Relaxed structures from a DFT study of the 180° domain wall on (10-10) in wurtzite Al0.917Gd0.083N

They can include metastable forms and reference structures, such as a clean host or a free molecule. Learned potentials proposed many of the starting structures, and made any amorphous part.

The alloy with the wall at one place (Al99Gd9N108), relaxed in r2SCAN+rVV10:
216
Lattice="10.0952 0 0 0 9.4954 0 0.1013 1.586 24.7114" pbc="T T T"
N 2.665 8.58 0.919
N 7.691 8.612 0.907
Gd 10.01 8.622 0.916
N 2.797 2.318 0.976
Al 4.718 2.313 0.956
N 7.847 2.285 0.991
Al 9.783 2.332 1.006
Al 4.781 5.417 0.973
N 7.859 5.44 0.962
Al 9.778 5.396 0.995
Al 4.714 8.607 0.954
N 2.895 5.443 1.169
N 5.301 0.728 1.76
Al 7.196 0.7 1.797
N 5.367 3.85 1.841
Al 7.25 3.861 1.835
N 5.312 7.009 1.798
Al 7.221 7.03 1.813
Al 2.276 0.726 1.85
N 0.282 3.868 1.882
Al 2.201 3.892 1.882
N 0.41 0.965 2.045
N 0.395 6.776 2.007
Al 2.266 6.968 1.962
N 2.946 0.426 3.562
Al 4.808 0.654 3.57
N 7.796 0.717 3.623
N 2.891 4.04 3.614
Al 4.749 7.002 3.609
N 7.88 6.993 3.63
Al 9.677 0.761 3.717
Al 4.767 3.901 3.653
N 7.789 3.884 3.65
Al 9.695 3.885 3.702
Al 9.77 6.956 3.722
N 2.834 7.037 3.761
N 5.49 8.575 4.262
Al 2.105 8.566 4.546
Al 7.325 8.593 4.493
Gd 2.223 2.226 4.61
N 5.253 2.267 4.585
Al 7.239 2.296 4.564
N 0.281 5.414 4.642
Al 2.202 5.471 4.585
N 5.338 5.463 4.58
Al 7.242 5.451 4.553
N 0.186 8.624 4.559
N 10.085 2.317 4.664
N 7.866 5.417 6.346
Gd 4.723 8.627 6.33
N 7.791 2.328 6.39
N 2.786 5.443 6.397
Al 4.701 5.399 6.403
Al 9.755 5.425 6.441
N 2.483 8.646 6.405
N 7.786 8.62 6.409
Al 9.762 8.626 6.45
Al 9.673 2.318 6.491
Al 4.745 2.35 6.495
N 2.88 2.293 6.72
Al 7.252 6.941 7.243
Al 7.245 0.786 7.28
N 0.258 3.872 7.332
Al 2.203 3.905 7.347
N 5.329 3.903 7.305
Al 7.236 3.893 7.276
N 0.205 7.011 7.325
Al 2.128 7.007 7.257
N 0.203 0.738 7.359
Al 2.142 0.718 7.386
N 5.364 0.893 7.398
N 5.343 6.828 7.357
N 7.333 0.933 9.124
N 7.327 6.793 9.082
N 2.371 7.006 9.131
Al 5.428 0.806 9.239
Al 0.392 3.888 9.229
N 2.303 3.935 9.199
Al 5.436 3.888 9.206
N 7.369 3.877 9.17
Al 5.428 6.926 9.204
Al 0.439 7.014 9.221
Al 0.413 0.728 9.266
N 2.35 0.707 9.268
Al 2.911 2.373 10.03
Al 7.99 2.366 10.041
Al 7.99 5.386 10.045
Al 2.943 8.559 10.04
N 4.814 2.342 10.121
N 9.879 2.311 10.083
N 4.808 5.421 10.124
Al 2.913 5.46 10.088
N 9.9 5.459 10.112
N 4.95 8.609 10.097
Gd 7.882 8.6 10.129
N 10.09 8.607 10.098
N 2.207 2.562 11.758
N 7.369 5.44 11.842
N 2.289 8.376 11.794
Al 5.52 2.334 11.894
N 7.436 2.328 11.861
Al 0.351 2.372 11.893
Al 5.451 5.443 11.906
Al 0.408 5.452 11.93
N 2.311 5.463 11.908
Al 0.423 8.551 11.93
Al 5.479 8.604 12.014
N 7.355 8.604 12.301
Al 2.918 3.934 12.793
N 4.854 3.871 12.813
Al 7.965 3.901 12.803
N 9.864 3.905 12.839
Al 2.931 6.971 12.804
N 4.822 7.008 12.801
Gd 2.842 10.244 12.803
N 9.996 10.215 12.844
N 5.055 10.253 12.796
Al 7.963 6.922 12.861
N 9.887 7.009 12.861
Al 7.984 10.294 12.872
N 7.235 6.712 14.541
N 7.342 0.994 14.602
Al 0.396 3.881 14.637
N 2.311 3.869 14.62
Al 5.456 3.864 14.62
N 7.367 3.893 14.591
Al 5.379 6.946 14.608
N 2.391 7.023 14.647
Al 5.478 10.302 14.627
Al 0.478 7.011 14.655
Al 0.426 10.228 14.739
N 2.289 10.229 14.935
N 4.815 2.325 15.55
Al 7.975 2.427 15.543
N 4.814 5.387 15.529
N 4.923 8.648 15.476
Gd 7.88 8.55 15.509
Al 2.927 2.343 15.61
N 9.897 2.328 15.585
Al 2.921 5.424 15.56
Al 7.963 5.373 15.562
N 9.894 5.454 15.55
Al 2.948 8.61 15.606
N 10.12 8.589 15.581
N 7.261 2.546 17.263
Al 5.445 5.434 17.313
Al 0.482 2.326 17.376
N 2.388 2.353 17.405
Al 5.395 2.368 17.365
Al 0.393 5.434 17.358
N 2.282 5.422 17.358
N 7.385 5.468 17.397
Al 0.546 8.619 17.388
N 2.431 8.616 17.428
Al 5.327 8.588 17.352
N 7.163 8.377 17.584
N 4.691 6.978 18.015
Al 2.938 3.902 18.3
N 4.845 3.919 18.333
Al 7.956 3.928 18.302
N 9.88 3.872 18.279
Al 2.865 6.989 18.257
N 9.974 7.034 18.264
Al 2.943 10.247 18.29
N 4.91 10.231 18.331
N 10.16 10.212 18.264
Al 8.057 6.962 18.352
Gd 7.909 10.25 18.393
N 2.309 3.84 20.069
Al 0.408 3.863 20.077
N 7.379 3.853 20.144
Al 0.405 7.014 20.109
Gd 5.417 7.052 20.098
Al 0.487 10.234 20.104
N 2.372 10.272 20.087
Al 5.444 3.834 20.163
N 2.39 7.022 20.151
N 7.66 6.996 20.196
Al 5.385 10.259 20.257
N 7.265 10.197 20.492
N 9.937 8.631 20.93
Al 2.931 2.321 21.037
N 9.896 2.312 20.972
Al 2.892 5.341 21.028
N 9.948 5.413 21.02
Al 2.875 8.724 21.01
N 4.824 2.327 21.088
Al 7.971 2.311 21.145
Al 8.06 5.402 21.071
Al 8.044 8.604 21.122
N 4.78 5.249 21.196
N 4.731 8.814 21.227
N 2.215 5.174 22.748
Al 0.345 8.686 22.738
N 2.182 8.906 22.715
Al 0.418 2.312 22.781
Al 0.372 5.357 22.843
N 2.329 2.3 22.864
Al 5.451 2.312 22.902
N 7.34 2.342 22.93
Al 5.524 5.398 22.929
N 7.452 5.419 22.89
Al 5.507 8.646 22.945
N 7.41 8.576 22.911
N 9.779 10.243 23.442
N 10.027 7.041 23.741
Gd 2.764 7.052 23.714
Al 7.918 10.219 23.718
Al 2.952 10.256 23.701
Al 2.95 3.82 23.757
N 9.915 3.82 23.787
N 4.881 3.865 23.796
Al 8.002 3.853 23.812
N 5.076 7.014 23.798
Al 7.996 7.016 23.78
N 4.875 10.22 23.789

The alloy with the wall at one place (Al99Gd9N108), relaxed in r2SCAN+rVV10:
216
Lattice="10.0952 0 0 0 9.4954 0 0.1013 1.586 24.7114" pbc="T T T"
N 2.687 8.579 0.927
N 7.711 8.61 0.908
Gd 10.033 8.618 0.914
N 2.82 2.317 0.984
Al 4.74 2.31 0.965
N 7.865 2.285 0.99
Al 9.801 2.331 1.002
Al 4.802 5.418 0.983
N 7.878 5.439 0.963
Al 9.797 5.394 0.993
Al 4.733 8.606 0.961
N 2.918 5.441 1.179
N 5.324 0.724 1.773
Al 7.22 0.699 1.799
Al 7.272 3.861 1.836
N 5.335 7.011 1.813
Al 7.245 7.03 1.817
Al 2.296 0.726 1.858
N 5.389 3.848 1.851
N 0.306 3.867 1.876
Al 2.227 3.889 1.892
N 0.429 0.962 2.036
N 0.419 6.772 2.005
Al 2.289 6.967 1.971
N 2.972 0.428 3.567
Al 4.832 0.65 3.584
N 7.826 0.713 3.625
N 7.818 3.884 3.647
N 2.922 4.037 3.625
Al 4.773 7.005 3.625
N 7.909 6.996 3.632
Al 9.709 0.76 3.71
Al 4.795 3.901 3.667
Al 9.726 3.885 3.691
Al 9.802 6.955 3.719
N 2.862 7.034 3.767
N 5.508 8.575 4.3
Al 7.351 8.593 4.502
Gd 2.264 2.223 4.634
N 5.284 2.261 4.601
Al 7.27 2.296 4.564
N 0.317 5.41 4.637
Al 2.243 5.47 4.602
N 5.371 5.465 4.596
Al 7.276 5.451 4.558
N 0.228 8.623 4.551
Al 2.154 8.564 4.568
N 0.027 2.321 4.651
N 7.898 5.41 6.342
N 7.816 2.336 6.381
N 2.826 5.446 6.414
Al 4.759 5.404 6.42
Al 9.793 5.419 6.423
N 2.543 8.645 6.425
Gd 4.801 8.623 6.387
N 7.814 8.62 6.407
Al 9.798 8.625 6.417
Al 4.808 2.336 6.512
Al 9.704 2.325 6.464
N 2.928 2.281 6.737
N 0.254 0.739 7.327
Al 7.321 0.794 7.319
N 5.373 3.9 7.339
Al 7.269 3.894 7.308
Al 7.328 6.933 7.288
N 0.253 7.014 7.307
Al 2.142 7.008 7.297
Al 2.15 0.716 7.423
N 0.303 3.869 7.362
Al 2.232 3.901 7.388
N 5.443 6.807 7.447
N 5.459 0.903 7.495
N 7.998 0.938 9.043
N 7.98 6.805 9.022
N 2.838 3.941 9.148
Al 4.748 3.894 9.138
N 7.881 3.885 9.115
N 2.757 7.003 9.084
Al 9.836 6.968 9.137
N 2.746 0.707 9.232
Al 4.686 0.767 9.196
Al 9.849 0.778 9.164
Al 9.794 3.884 9.177
Al 4.687 6.967 9.158
N 5.366 2.328 10.044
Al 2.223 2.387 10.027
Al 7.276 2.357 9.998
Al 7.262 5.402 10.013
Al 2.177 8.552 10.027
N 5.145 8.607 9.991
N 0.323 2.327 10.103
N 0.327 5.44 10.089
N 5.337 5.439 10.087
Al 2.225 5.458 10.075
N 0.186 8.614 10.108
Gd 7.384 8.616 10.1
N 2.931 2.599 11.727
N 2.838 8.351 11.743
N 7.842 2.307 11.825
Al 4.789 2.412 11.821
N 7.888 5.463 11.817
Al 4.695 8.527 11.81
Al 9.761 2.293 11.917
Al 4.723 5.432 11.884
N 2.826 5.451 11.886
Al 9.792 5.465 11.895
Al 9.8 8.624 12.058
N 7.912 8.619 12.308
Al 7.307 3.901 12.738
N 5.304 7.017 12.713
N 5.163 10.211 12.693
N 0.253 3.881 12.776
Al 2.195 3.938 12.751
N 5.394 3.902 12.762
Al 7.219 6.934 12.785
N 0.32 7.005 12.822
Al 2.242 6.963 12.765
Gd 2.487 10.239 12.78
Al 7.198 10.301 12.782
N 0.188 10.247 12.886
N 7.173 1.03 14.59
N 7.415 3.909 14.616
N 7.207 6.732 14.594
Al 5.332 6.96 14.627
Al 5.322 10.297 14.647
Al 0.355 3.869 14.678
N 2.278 3.868 14.663
Al 5.477 3.87 14.652
Al 0.494 7.003 14.715
N 2.416 7.018 14.678
Al 0.449 10.236 14.78
N 2.335 10.232 14.977
Gd 7.901 8.606 15.4
Al 7.945 2.411 15.522
N 4.804 5.383 15.524
N 4.874 8.641 15.478
N 9.866 2.304 15.605
Al 2.913 2.364 15.629
N 4.781 2.355 15.559
Al 2.922 5.413 15.559
Al 7.972 5.395 15.567
N 9.889 5.457 15.566
Al 2.939 8.599 15.628
N 10.134 8.592 15.594
N 7.255 2.539 17.258
Al 5.451 5.433 17.313
Al 5.35 8.582 17.336
Al 0.474 2.321 17.396
N 2.377 2.353 17.425
Al 5.393 2.367 17.369
Al 0.398 5.431 17.375
N 2.287 5.42 17.368
N 7.383 5.461 17.4
Al 0.541 8.614 17.409
N 2.422 8.609 17.449
N 7.194 8.38 17.504
N 4.705 6.981 18.012
Al 2.939 3.902 18.312
N 4.846 3.919 18.337
Al 7.954 3.922 18.298
N 9.879 3.87 18.286
Al 2.874 6.987 18.263
Al 8.055 6.969 18.326
N 9.976 7.029 18.271
Al 2.944 10.241 18.296
N 4.918 10.222 18.326
N 10.155 10.208 18.277
Gd 7.904 10.238 18.376
N 2.314 3.839 20.081
Al 0.413 3.862 20.084
N 7.385 3.853 20.144
Al 0.413 7.012 20.113
Gd 5.416 7.047 20.102
Al 0.491 10.232 20.111
N 2.378 10.269 20.095
Al 5.452 3.832 20.167
N 2.402 7.018 20.16
N 7.661 7.004 20.179
Al 5.394 10.256 20.257
N 7.274 10.195 20.485
N 9.947 8.627 20.936
Al 2.939 2.318 21.043
N 9.905 2.312 20.978
Al 2.9 5.338 21.037
N 9.954 5.415 21.023
Al 2.885 8.723 21.017
N 4.834 2.323 21.091
Al 7.98 2.309 21.141
Al 8.065 5.408 21.062
Al 8.053 8.604 21.118
N 4.788 5.244 21.204
N 4.741 8.812 21.232
Al 0.359 8.683 22.741
N 2.196 8.904 22.724
Al 0.431 2.312 22.784
N 2.228 5.173 22.758
Al 0.384 5.358 22.845
N 2.343 2.299 22.872
Al 5.465 2.31 22.904
N 7.354 2.34 22.929
Al 5.538 5.397 22.935
N 7.466 5.421 22.887
Al 5.522 8.645 22.948
N 7.425 8.576 22.91
N 9.794 10.241 23.442
N 10.041 7.04 23.743
Gd 2.781 7.051 23.724
Al 7.934 10.218 23.719
Al 2.969 10.255 23.708
Al 2.966 3.819 23.766
N 9.928 3.819 23.786
N 4.899 3.863 23.803
Al 8.016 3.853 23.809
N 5.094 7.014 23.806
Al 8.01 7.016 23.78
N 4.892 10.219 23.796

The alloy with the wall at one place (Al99Gd9N108), relaxed in r2SCAN+rVV10:
216
Lattice="10.0952 0 0 0 9.4954 0 0.1013 1.586 24.7114" pbc="T T T"
N 2.679 8.579 0.926
N 7.706 8.61 0.912
Gd 10.028 8.617 0.909
N 2.812 2.317 0.982
Al 4.731 2.31 0.963
N 7.861 2.284 0.997
Al 9.797 2.33 1.002
Al 4.794 5.417 0.984
N 7.872 5.439 0.966
Al 9.791 5.394 0.992
Al 4.725 8.606 0.961
N 2.911 5.441 1.178
N 5.319 0.725 1.772
Al 7.215 0.698 1.802
Al 7.266 3.861 1.838
N 5.33 7.011 1.813
Al 7.24 7.03 1.819
Al 2.29 0.726 1.857
N 5.383 3.848 1.853
N 0.303 3.867 1.873
Al 2.222 3.889 1.893
N 0.424 0.96 2.032
N 0.414 6.773 2.001
Al 2.284 6.966 1.971
N 2.969 0.43 3.565
Al 4.829 0.65 3.585
N 7.825 0.712 3.626
N 7.817 3.884 3.647
N 2.921 4.036 3.625
Al 4.771 7.005 3.627
N 7.908 6.997 3.633
Al 9.709 0.759 3.707
Al 4.795 3.901 3.67
Al 9.725 3.885 3.688
Al 9.802 6.956 3.716
N 2.861 7.034 3.765
N 5.507 8.576 4.301
N 0.231 8.623 4.547
Al 7.352 8.593 4.503
Gd 2.268 2.223 4.64
N 0.03 2.321 4.644
N 5.285 2.26 4.607
Al 7.27 2.296 4.563
N 0.32 5.41 4.63
Al 2.246 5.47 4.603
N 5.371 5.466 4.601
Al 7.277 5.451 4.558
Al 2.158 8.564 4.568
N 7.904 5.409 6.338
N 7.82 2.337 6.376
N 2.833 5.447 6.417
Al 4.765 5.406 6.429
Al 9.8 5.419 6.415
N 2.554 8.645 6.424
Gd 4.812 8.625 6.393
N 7.818 8.62 6.408
Al 9.804 8.625 6.412
Al 4.815 2.335 6.522
Al 9.708 2.326 6.456
N 2.937 2.281 6.741
N 0.263 0.74 7.314
Al 7.331 0.799 7.319
N 0.314 3.87 7.348
Al 7.275 3.894 7.306
Al 7.338 6.929 7.288
N 0.265 7.014 7.296
Al 2.152 7.01 7.298
Al 2.159 0.715 7.423
Al 2.243 3.902 7.392
N 5.38 3.901 7.35
N 5.468 0.902 7.51
N 5.451 6.811 7.461
N 8.015 0.95 9.039
N 7.999 6.797 9.016
N 7.888 3.882 9.107
N 2.771 7.004 9.089
Al 9.851 6.968 9.123
N 2.754 0.707 9.23
Al 4.687 0.767 9.212
Al 9.863 0.778 9.15
N 2.854 3.941 9.154
Al 4.761 3.893 9.156
Al 9.802 3.885 9.155
Al 4.693 6.97 9.174
Al 2.245 2.387 10.031
Al 7.276 2.36 10
Al 7.278 5.399 10.012
Al 2.218 8.552 10.039
N 5.132 8.609 10.03
N 0.339 2.336 10.079
N 5.369 2.322 10.065
N 0.343 5.435 10.07
N 5.353 5.446 10.103
Al 2.242 5.458 10.079
N 0.217 8.611 10.077
Gd 7.362 8.618 10.06
N 2.952 2.567 11.743
N 7.824 2.324 11.82
N 7.892 5.442 11.806
N 2.876 8.374 11.776
Al 9.737 2.326 11.858
Al 4.816 2.378 11.86
Al 4.76 5.446 11.902
N 2.848 5.462 11.886
Al 9.808 5.451 11.862
Al 4.744 8.549 11.878
Al 9.776 8.605 11.972
N 7.894 8.605 12.234
N 0.298 3.875 12.781
Al 2.226 3.937 12.763
N 5.399 3.903 12.804
Al 7.298 3.9 12.768
Al 7.283 6.928 12.818
N 0.345 7.013 12.771
Al 2.238 6.972 12.782
N 5.368 7.009 12.816
N 0.107 10.246 12.778
Gd 2.32 10.241 12.774
N 5.262 10.214 12.786
Al 7.267 10.29 12.833
N 8.018 6.702 14.495
N 7.918 1.014 14.566
N 2.842 3.881 14.585
Al 4.742 3.884 14.583
N 7.904 3.882 14.57
Al 9.803 3.867 14.61
Al 9.871 6.936 14.571
N 2.802 7.025 14.625
Al 4.723 7.02 14.634
Al 9.787 10.319 14.614
Al 4.75 10.212 14.68
N 2.889 10.209 14.904
N 0.365 2.331 15.506
N 5.283 2.325 15.479
Al 7.205 2.429 15.463
N 0.337 5.414 15.489
Al 2.241 5.429 15.503
N 5.361 5.426 15.463
Al 7.296 5.364 15.503
N 0.194 8.622 15.485
N 5.227 8.613 15.491
Gd 7.518 8.556 15.503
Al 2.293 2.339 15.553
Al 2.26 8.6 15.555
N 7.233 2.561 17.303
Al 5.409 5.446 17.347
Al 0.467 2.327 17.405
N 2.391 2.343 17.424
Al 5.351 2.368 17.391
Al 0.379 5.425 17.382
N 2.278 5.414 17.404
N 7.361 5.48 17.43
Al 0.433 8.62 17.417
N 2.318 8.613 17.43
Al 5.292 8.588 17.367
N 7.145 8.384 17.675
N 4.644 6.987 18.007
Al 2.827 6.998 18.244
Al 2.927 3.897 18.303
N 4.819 3.924 18.337
Al 7.945 3.938 18.296
N 9.86 3.869 18.276
N 9.933 7.021 18.262
Al 2.916 10.231 18.27
N 4.871 10.224 18.33
N 10.106 10.225 18.27
Al 8.034 6.955 18.375
Gd 7.871 10.277 18.412
N 2.297 3.836 20.075
Al 0.399 3.861 20.082
N 7.371 3.851 20.149
Al 0.391 7.01 20.115
Gd 5.408 7.06 20.087
Al 0.468 10.233 20.109
N 2.353 10.265 20.08
Al 5.437 3.837 20.17
N 2.37 7.023 20.15
N 7.648 6.986 20.224
Al 5.366 10.256 20.268
N 7.243 10.197 20.516
N 9.925 8.628 20.93
Al 2.918 2.316 21.036
N 9.886 2.312 20.974
Al 2.884 5.342 21.026
N 9.941 5.409 21.022
Al 2.859 8.72 21.01
N 4.812 2.328 21.091
Al 8.05 5.395 21.084
Al 8.031 8.601 21.13
Al 7.96 2.312 21.155
N 4.776 5.257 21.196
N 4.716 8.807 21.233
Al 0.343 8.683 22.738
N 2.179 8.905 22.721
Al 0.417 2.311 22.783
N 2.218 5.175 22.752
Al 0.375 5.356 22.844
N 2.329 2.298 22.868
Al 5.451 2.312 22.906
N 7.339 2.343 22.94
Al 5.524 5.4 22.932
N 7.451 5.415 22.902
Al 5.507 8.643 22.949
N 7.409 8.575 22.921
N 9.778 10.241 23.437
N 10.029 7.039 23.739
Gd 2.768 7.052 23.723
Al 7.919 10.218 23.724
Al 2.956 10.255 23.706
Al 2.954 3.819 23.762
N 9.918 3.819 23.785
N 4.885 3.865 23.8
Al 8.005 3.852 23.819
N 5.081 7.013 23.807
Al 7.998 7.014 23.785
N 4.879 10.219 23.794
